Relaxed structures: Imm2 Cu2GeTe3(101) on P63/mmc K3Bi(10-10)

3 cells of Cu2GeTe3(101) on 2 of K3Bi(10-10), with [010] along [1-210]; the film is strained by −0.5% and −2.7% in the plane and +1.3% along its normal. The learned potential PET-MAD placed the film on the substrate, for up to three pairs of terminations. DFT then relaxed up to 6 Å on each side of the interface, with the rest of the substrate held and the rest of the film rigid, and the same atoms of each slab alone.

The interface (20 Bi, 24 Cu, 12 Ge, 60 K and 36 Te atoms), relaxed in r2SCAN+rVV10:
152
Lattice="-12.2572 0 0 -6.1286 -10.8565 0 0 0 53.76" pbc="T T F"
K -9.188 -2.709 7.311
K -3.06 -2.709 7.311
K -12.26 -10.024 9.043
K -6.132 -10.024 9.043
K -12.259 -6.261 9.044
K -6.13 -6.261 9.044
Bi -12.254 -2.715 9.174
Bi -6.126 -2.715 9.174
Bi -15.322 -8.143 10.67
Bi -9.193 -8.143 10.67
K -9.198 -4.532 10.873
K -3.069 -4.532 10.873
K -9.196 -0.901 10.878
K -3.067 -0.901 10.878
K -12.258 -8.144 12.543
K -6.13 -8.144 12.543
K -12.259 -2.721 12.677
K -6.131 -2.721 12.677
K -15.322 -9.957 14.373
K -9.193 -9.957 14.373
K -15.322 -6.327 14.373
K -9.193 -6.327 14.373
Bi -9.193 -2.714 14.373
Bi -3.064 -2.714 14.373
Bi -12.257 -8.142 16.142
Bi -6.129 -8.142 16.142
K -12.257 -4.529 16.142
K -6.129 -4.529 16.142
K -12.257 -0.899 16.142
K -6.129 -0.899 16.142
K -15.322 -8.142 17.911
K -9.193 -8.142 17.911
K -9.193 -2.714 17.911
K -3.064 -2.714 17.911
K -12.257 -9.957 19.68
K -6.129 -9.957 19.68
K -12.257 -6.327 19.68
K -6.129 -6.327 19.68
Bi -12.257 -2.714 19.68
Bi -6.129 -2.714 19.68
Bi -15.322 -8.142 21.449
Bi -9.193 -8.142 21.449
K -9.193 -4.529 21.449
K -3.064 -4.529 21.449
K -9.193 -0.899 21.449
K -3.064 -0.899 21.449
K -12.257 -8.142 23.218
K -6.129 -8.142 23.218
K -12.257 -2.714 23.218
K -6.129 -2.714 23.218
K -15.322 -9.957 24.988
K -9.193 -9.957 24.988
K -15.322 -6.327 24.988
K -9.193 -6.327 24.988
Bi -9.193 -2.714 24.988
Bi -3.064 -2.714 24.988
Bi -12.257 -8.142 26.757
Bi -6.129 -8.142 26.757
K -12.257 -4.529 26.757
K -6.129 -4.529 26.757
K -12.257 -0.899 26.757
K -6.129 -0.899 26.757
K -9.261 -2.5 28.533
K -9.254 -8.244 28.563
K -3.127 -3.135 28.604
K -15.052 -8.789 28.69
K -5.918 -6.374 30.003
K -6.019 -9.931 30.076
K -12.42 -6.397 30.12
Bi -6.297 -2.869 30.248
Bi -12.359 -2.66 30.27
K -3.823 -0.621 31.276
K -9.391 -4.493 31.55
Bi -8.571 -8.061 31.922
Bi -15.415 -7.851 32.139
K -8.108 -0.899 32.978
K -14.114 -4.287 33.1
K -0.457 -0.228 33.152
K -11.768 -8.324 33.295
K -5.925 -5.237 33.262
Cu -7.966 -7.899 34.462
Ge -3.703 -0.807 34.691
Ge -15.804 -8.124 34.786
Ge -9.624 -4.297 34.835
Te -11.848 -5.619 35.537
Te -5.829 -2.163 35.549
Te -5.853 -9.012 35.737
Te -13.754 -9.415 35.824
Te -1.625 -2.061 35.821
Te -9.648 -9.296 36.008
Te -7.86 -5.822 36.053
Te -3.525 -5.701 36.121
Te -9.801 -1.979 36.252
Cu -11.905 -0.57 36.33
Cu -5.742 -4.506 36.413
Cu -11.768 -7.954 36.474
Cu -13.621 -4.401 36.894
Cu -7.533 -0.883 36.949
Cu -12.056 -6.058 38.189
Cu -5.932 -2.488 38.188
Cu -5.863 -9.649 38.276
Cu -13.958 -9.696 38.401
Cu -1.783 -2.432 38.4
Ge -9.899 -9.803 38.606
Cu -7.943 -6.063 38.579
Ge -3.832 -6.19 38.72
Ge -9.98 -2.523 38.798
Te -3.88 -3.596 39.332
Te -16.084 -10.781 39.392
Te -13.895 -7.362 39.448
Te -10.031 -7.243 39.351
Te -12.141 -3.796 39.437
Te -5.921 -0.191 39.421
Te -5.996 -7.382 39.478
Te -7.788 -3.704 39.482
Te -1.613 -0.106 39.451
Cu -14.043 -7.286 41.99
Cu -5.901 -7.279 41.996
Cu -12.029 -3.66 41.996
Cu -7.914 -3.667 41.99
Cu -5.901 -0.041 41.996
Cu -1.786 -0.049 41.99
Ge -9.967 -7.392 42.087
Ge -3.839 -3.773 42.087
Ge -9.967 -0.154 42.087
Te -16.1 -8.477 42.881
Te -9.971 -4.859 42.881
Te -3.843 -1.24 42.881
Te -12.094 -8.57 42.954
Te -7.845 -8.576 42.951
Te -13.974 -4.957 42.951
Te -5.965 -4.952 42.954
Te -12.094 -1.333 42.954
Te -7.845 -1.338 42.951
Cu -11.981 -8.568 45.504
Cu -7.936 -8.565 45.501
Cu -14.065 -4.946 45.501
Cu -5.852 -4.949 45.504
Cu -11.981 -1.33 45.504
Cu -7.936 -1.327 45.501
Ge -16.096 -8.611 45.621
Ge -9.967 -4.992 45.621
Ge -3.839 -1.373 45.621
Te -13.982 -9.822 46.46
Te -9.959 -9.781 46.461
Te -5.947 -9.826 46.462
Te -12.076 -6.207 46.462
Te -7.854 -6.203 46.46
Te -3.831 -6.162 46.461
Te -5.947 -2.588 46.462
Te -1.725 -2.584 46.46
Te -9.959 -2.543 46.461

The strained slab of Imm2 Cu2GeTe3(101) alone (24 Cu, 12 Ge and 36 Te atoms), relaxed in r2SCAN+rVV10:
72
Lattice="-12.2572 0 0 -6.1286 -10.8565 0 0 0 25.6" pbc="T T F"
Ge -16.108 -8.334 6.847
Ge -9.979 -4.715 6.848
Ge -3.851 -1.096 6.851
Cu -12.036 -8.309 7.96
Cu -7.934 -8.319 7.975
Cu -14.063 -4.7 7.976
Cu -5.907 -4.691 7.961
Cu -12.035 -1.071 7.96
Cu -7.935 -1.081 7.975
Te -14.141 -9.511 8.22
Te -5.81 -9.506 8.213
Te -11.939 -5.888 8.213
Te -8.013 -5.892 8.22
Te -5.811 -2.269 8.213
Te -1.883 -2.273 8.22
Te -9.982 -9.63 8.269
Te -3.853 -6.013 8.269
Te -9.982 -2.394 8.269
Cu -14.066 -9.6 10.758
Cu -5.895 -9.6 10.754
Cu -12.023 -5.981 10.754
Cu -7.938 -5.981 10.758
Cu -5.895 -2.362 10.753
Cu -1.809 -2.363 10.758
Ge -9.989 -9.751 10.929
Ge -3.861 -6.131 10.929
Ge -9.99 -2.513 10.929
Te -16.11 -10.787 11.671
Te -9.981 -7.168 11.671
Te -3.853 -3.55 11.671
Te -13.95 -7.276 11.765
Te -6.019 -7.281 11.772
Te -12.148 -3.663 11.772
Te -7.821 -3.657 11.764
Te -6.019 -0.044 11.772
Te -1.692 -0.038 11.765
Cu -14.054 -7.259 14.282
Cu -5.912 -7.251 14.288
Cu -12.04 -3.632 14.288
Cu -7.926 -3.64 14.282
Cu -5.912 -0.013 14.288
Cu -1.797 -0.021 14.282
Ge -9.979 -7.364 14.379
Ge -3.85 -3.745 14.379
Ge -9.979 -0.127 14.379
Te -12.105 -8.543 15.246
Te -7.856 -8.548 15.243
Te -16.111 -8.45 15.173
Te -13.985 -4.929 15.243
Te -5.977 -4.924 15.246
Te -9.983 -4.831 15.173
Te -12.106 -1.305 15.246
Te -7.856 -1.31 15.243
Te -3.854 -1.212 15.173
Cu -11.992 -8.54 17.796
Cu -7.948 -8.537 17.793
Cu -14.076 -4.918 17.793
Cu -5.864 -4.921 17.796
Cu -11.992 -1.302 17.796
Cu -7.948 -1.299 17.793
Ge -16.107 -8.583 17.913
Ge -9.979 -4.964 17.913
Ge -3.85 -1.346 17.913
Te -13.993 -9.794 18.752
Te -9.971 -9.753 18.753
Te -5.959 -9.798 18.754
Te -12.087 -6.179 18.754
Te -7.865 -6.176 18.752
Te -3.842 -6.134 18.753
Te -5.959 -2.561 18.754
Te -1.736 -2.557 18.752
Te -9.971 -2.515 18.753
